Relaxed crystal structures

LaCeRu4 (F-43m), relaxed in r2SCAN:
{"group": "F-43m", "cell": {"a": 7.595}, "sites": [["La", "4a", 0, 0, 0], ["Ce", "4c", 0.25, 0.25, 0.25], ["Ru", "16e", 0.6247, 0.6247, 0.6247]]}

CeRu3Si2 (P6/mmm), relaxed in r2SCAN:
{"group": "P6/mmm", "cell": {"a": 5.742, "c": 3.419}, "sites": [["Ce", "1a", 0, 0, 0], ["Si", "2c", "1/3", "2/3", 0], ["Ru", "3g", 0.5, 0, 0.5]]}

CeRu2Si2 (I4/mmm), relaxed in r2SCAN:
{"group": "I4/mmm", "cell": {"a": 4.201, "c": 9.72}, "sites": [["Ce", "2a", 0, 0, 0], ["Ru", "4d", 0, 0.5, 0.25], ["Si", "4e", 0, 0, 0.3644]]}

Ce2Ru5Si4 (Fmmm), relaxed in r2SCAN:
{"group": "Fmmm", "cell": {"a": 5.877, "b": 10.131, "c": 12.669}, "sites": [["Ce", "8i", 0, 0, 0.1255], ["Si", "16m", 0, 0.3471, 0.133], ["Ru", "4b", 0, 0, 0.5], ["Ru", "8e", 0.25, 0.25, 0], ["Ru", "8f", 0.25, 0.25, 0.25]]}

Ce3Ru7Si6 (Cmmm), relaxed in r2SCAN:
{"group": "Cmmm", "cell": {"a": 5.892, "b": 9.998, "c": 9.28}, "sites": [["Ce", "4k", 0, 0, 0.1731], ["Ce", "2c", 0.5, 0, 0.5], ["Si", "8n", 0, 0.3454, 0.1828], ["Si", "4j", 0, 0.1311, 0.5], ["Ru", "2b", 0.5, 0, 0], ["Ru", "4e", 0.25, 0.25, 0], ["Ru", "8m", 0.25, 0.25, 0.3432]]}

CeRu2Ge2 (I4/mmm), relaxed in r2SCAN:
{"group": "I4/mmm", "cell": {"a": 4.282, "c": 9.952}, "sites": [["Ce", "2a", 0, 0, 0], ["Ru", "4d", 0, 0.5, 0.25], ["Ge", "4e", 0, 0, 0.3662]]}

CeRu3Ga2 (P6/mmm), relaxed in r2SCAN:
{"group": "P6/mmm", "cell": {"a": 5.458, "c": 4.015}, "sites": [["Ce", "1a", 0, 0, 0], ["Ga", "2c", "1/3", "2/3", 0], ["Ru", "3g", 0.5, 0, 0.5]]}

Ce2Ru5Ge4 (Fmmm), relaxed in r2SCAN:
{"group": "Fmmm", "cell": {"a": 5.943, "b": 10.213, "c": 13.257}, "sites": [["Ce", "8i", 0, 0, 0.1228], ["Ge", "16m", 0, 0.3486, 0.1336], ["Ru", "4b", 0, 0, 0.5], ["Ru", "8e", 0.25, 0.25, 0], ["Ru", "8f", 0.25, 0.25, 0.25]]}

Ce2Ru9Zn8 (R-3m), relaxed in r2SCAN:
{"group": "R-3m", "cell": {"a": 9.082, "c": 12.902}, "sites": [["Ce", "6c", 0, 0, 0.3581], ["Zn", "6c", 0, 0, 0.1257], ["Ru", "9d", 0.5, 0, 0.5], ["Zn", "18f", 0.3061, 0, 0], ["Ru", "18h", 0.5, 0.5, 0.1598]]}
